Relaxed surfaces of ZrGeSi (Cmcm)

Miller indices refer to the conventional cell with roughly a = 3.8 Å, b = 15.0 Å, c = 3.7 Å. A slab's termination, or an adsorbate's site, needn't be the most stable one. Unless it was free, the lattice is the bulk crystal's, which may come from another functional.

A (021) slab with Cl added as an adsorbate (1 Cl, 12 Ge, 12 Si and 12 Zr atoms), relaxed in r2SCAN with the first 18 atoms held:
37
Lattice="7.5216 0 0 1.8804 8.3838 0 0 0 24.0067" pbc="T T F"
Si 3.762 5.917 6.32
Si 7.522 5.917 6.32
Ge 3.761 2.079 6.453
Ge 7.522 2.079 6.453
Zr 1.882 7.693 7.319
Zr 5.642 7.693 7.319
Zr 1.881 4.201 7.57
Zr 5.641 4.201 7.57
Ge 1.88 1.371 8.075
Ge 5.641 1.371 8.075
Si 3.761 6.138 8.626
Si 7.522 6.138 8.626
Si 3.761 3.955 9.566
Si 7.522 3.955 9.566
Ge 3.761 0.475 9.925
Ge 7.522 0.475 9.925
Zr 1.88 6.065 10.61
Zr 5.641 6.065 10.61
Zr 1.878 2.46 10.903
Zr 5.642 2.461 10.898
Ge 3.758 8.057 11.551
Ge 7.525 8.065 11.573
Si 3.76 4.522 11.919
Si 7.518 4.518 11.924
Si 3.764 2.334 12.873
Si 7.517 2.354 12.883
Ge 5.584 7.149 13.384
Ge 1.932 7.151 13.397
Zr 1.905 4.28 13.916
Zr 5.608 4.271 13.94
Zr 1.883 0.819 14.168
Zr 5.642 0.794 14.234
Ge 7.519 6.21 14.76
Ge 3.77 6.408 15.066
Si 3.747 2.601 15.183
Si 7.534 2.582 15.188
Cl 7.517 7.782 16.483

A (021) slab with Cl added as an adsorbate (1 Cl, 12 Ge, 12 Si and 12 Zr atoms), relaxed in r2SCAN with the first 18 atoms held:
37
Lattice="7.5216 0 0 1.8804 8.3838 0 0 0 24.0067" pbc="T T F"
Si 3.762 5.917 6.32
Si 7.522 5.917 6.32
Ge 3.761 2.079 6.453
Ge 7.522 2.079 6.453
Zr 1.882 7.693 7.319
Zr 5.642 7.693 7.319
Zr 1.881 4.201 7.57
Zr 5.641 4.201 7.57
Ge 1.88 1.371 8.075
Ge 5.641 1.371 8.075
Si 3.761 6.138 8.626
Si 7.522 6.138 8.626
Si 3.761 3.955 9.566
Si 7.522 3.955 9.566
Ge 3.761 0.475 9.925
Ge 7.522 0.475 9.925
Zr 1.88 6.065 10.61
Zr 5.641 6.065 10.61
Zr 1.874 2.471 10.911
Zr 5.646 2.471 10.913
Ge 3.757 8.059 11.595
Ge 7.523 8.057 11.591
Si 3.761 4.547 11.9
Si 7.519 4.549 11.946
Si 3.759 2.364 12.886
Si 7.523 2.398 12.983
Ge 1.868 7.144 13.391
Ge 5.649 7.172 13.418
Zr 1.963 4.361 13.915
Zr 5.555 4.368 13.908
Zr 1.873 0.815 14.2
Zr 5.651 0.819 14.185
Ge 3.775 6.443 15.013
Ge 7.509 6.432 15.066
Si 3.76 2.597 15.197
Si 7.518 3.183 15.3
Cl 7.516 1.072 16.185

A (021) slab with Cl added as an adsorbate (1 Cl, 12 Ge, 12 Si and 12 Zr atoms), relaxed in r2SCAN with the first 18 atoms held:
37
Lattice="7.5216 0 0 1.8804 8.3838 0 0 0 24.0067" pbc="T T F"
Si 3.762 5.917 6.32
Si 7.522 5.917 6.32
Ge 3.761 2.079 6.453
Ge 7.522 2.079 6.453
Zr 1.882 7.693 7.319
Zr 5.642 7.693 7.319
Zr 1.881 4.201 7.57
Zr 5.641 4.201 7.57
Ge 1.88 1.371 8.075
Ge 5.641 1.371 8.075
Si 3.761 6.138 8.626
Si 7.522 6.138 8.626
Si 3.761 3.955 9.566
Si 7.522 3.955 9.566
Ge 3.761 0.475 9.925
Ge 7.522 0.475 9.925
Zr 1.88 6.065 10.61
Zr 5.641 6.065 10.61
Zr 1.877 2.45 10.905
Zr 5.641 2.462 10.915
Ge 3.726 8.036 11.607
Ge 7.552 8.035 11.607
Si 3.744 4.561 11.951
Si 7.535 4.559 11.951
Si 3.757 2.391 12.896
Si 7.519 2.391 12.897
Ge 5.637 7.262 13.215
Ge 1.879 7.144 13.456
Zr 5.639 4.372 13.955
Zr 1.881 4.339 14.064
Zr 5.642 0.845 14.206
Zr 1.876 0.865 14.217
Ge 3.985 6.494 15.078
Ge 7.297 6.474 15.071
Si 3.791 2.606 15.21
Si 7.49 2.602 15.208
Cl 1.866 5.28 16.492

A (021) slab (12 Ge, 12 Si and 12 Zr atoms), relaxed in r2SCAN with the first 18 atoms held:
36
Lattice="7.5216 0 0 1.8804 8.3838 0 0 0 24.0067" pbc="T T F"
Si 3.762 5.917 6.32
Si 7.522 5.917 6.32
Ge 3.761 2.079 6.453
Ge 7.522 2.079 6.453
Zr 1.882 7.693 7.319
Zr 5.642 7.693 7.319
Zr 1.881 4.201 7.57
Zr 5.641 4.201 7.57
Ge 1.88 1.371 8.075
Ge 5.641 1.371 8.075
Si 3.761 6.138 8.626
Si 7.522 6.138 8.626
Si 3.761 3.955 9.566
Si 7.522 3.955 9.566
Ge 3.761 0.475 9.925
Ge 7.522 0.475 9.925
Zr 1.88 6.065 10.61
Zr 5.641 6.065 10.61
Zr 1.878 2.456 10.9
Zr 5.639 2.456 10.899
Ge 3.758 8.046 11.593
Ge 7.52 8.044 11.588
Si 3.759 4.567 11.943
Si 7.519 4.567 11.945
Si 3.759 2.383 12.886
Si 7.518 2.38 12.883
Ge 1.878 7.145 13.438
Ge 5.634 7.147 13.434
Zr 1.877 4.316 13.933
Zr 5.638 4.318 13.936
Zr 1.878 0.828 14.191
Zr 5.639 0.829 14.189
Ge 3.761 6.441 15.06
Ge 7.517 6.44 15.063
Si 3.761 2.607 15.192
Si 7.519 2.606 15.188
